Relaxed structures: In0.5Al0.5As/In0.5Al0.5As0.9375Sb0.0625 on InP(001)

Each layer is strained to the substrate's lattice, and an alloy is one quasirandom cell.

A superlattice of the two layers (Al22As47In26Sb), relaxed in r2SCAN:
96
Lattice="8.3226 0 0 0 8.3226 0 0 0 35.2847" pbc="T T T"
Al 4.164 4.204 0.735
Al 8.318 4.197 0.708
Al 4.164 8.28 0.738
In 8.312 8.284 0.714
As 2.075 4.17 2.037
As 6.245 4.281 2.084
As 6.133 8.213 2.199
As 2.183 8.319 2.15
In 6.209 2.12 3.61
Al 6.213 6.21 3.619
In 2.118 2.12 3.652
In 2.114 6.207 3.665
As 8.205 6.24 5.036
As 8.314 2.079 5.145
As 4.287 6.127 5.145
As 4.176 2.187 5.257
Al 4.199 4.192 6.653
In 8.279 4.195 6.658
In 4.202 8.286 6.651
In 8.277 8.285 6.657
As 2.187 4.275 8.056
As 6.127 4.163 8.178
As 2.08 8.216 8.17
As 6.238 0.002 8.293
In 2.117 2.117 9.565
Al 6.208 2.113 9.572
Al 2.113 6.21 9.558
Al 6.211 6.212 9.565
As 8.32 6.129 10.856
As 8.213 2.186 10.968
As 4.165 6.24 10.967
As 4.276 2.08 11.082
Al 4.195 4.193 12.37
Al 8.284 4.192 12.364
Al 4.197 8.289 12.377
In 8.28 8.286 12.371
As 2.078 4.165 13.633
As 2.186 0 13.75
As 6.239 4.274 13.777
As 6.125 8.216 13.891
In 2.118 2.121 15.259
In 6.203 2.117 15.3
In 2.104 6.205 15.266
Al 6.211 6.209 15.303
As 8.23 6.242 16.684
As 0.02 2.08 16.79
As 4.248 6.124 16.789
As 4.137 2.187 16.913
In 0.013 4.197 18.308
Al 4.16 4.196 18.307
In 0.013 8.287 18.31
In 4.155 8.279 18.301
As 6.139 4.169 19.736
As 2.193 4.281 19.787
As 2.084 8.209 19.903
As 6.244 8.319 19.851
In 2.106 2.117 21.298
In 6.213 2.119 21.341
Al 2.113 6.208 21.32
In 6.209 6.207 21.36
As 0.117 6.126 22.752
As 4.146 2.08 22.928
As 0.01 2.183 22.86
As 4.039 6.239 22.858
Al 4.125 4.168 24.224
Al 4.123 8.314 24.227
Al 0.039 4.189 24.252
In 0.042 8.283 24.263
As 6.224 4.249 25.529
As 6.115 8.239 25.64
As 2.102 4.142 25.65
As 2.215 0.02 25.761
Al 2.21 6.21 27.013
Al 6.098 6.208 27.001
Al 2.119 2.113 27.101
In 6.211 2.117 27.099
Sb 8.315 6.249 28.392
As 0.116 2.083 28.503
As 4.153 6.125 28.506
As 4.048 2.184 28.61
Al 4.125 4.181 30.032
In 4.123 8.29 30.027
In 0.051 0.05 30.127
In 0.047 4.121 30.12
As 6.116 4.144 31.451
As 6.22 0.023 31.572
As 2.221 4.258 31.597
As 2.115 8.234 31.717
In 2.145 2.119 33.134
In 6.178 2.123 33.096
Al 2.122 6.209 33.098
In 6.206 6.207 33.054
As 0.089 6.127 34.482
As 8.303 2.189 34.604
As 4.076 6.24 34.607
As 4.184 2.082 34.77
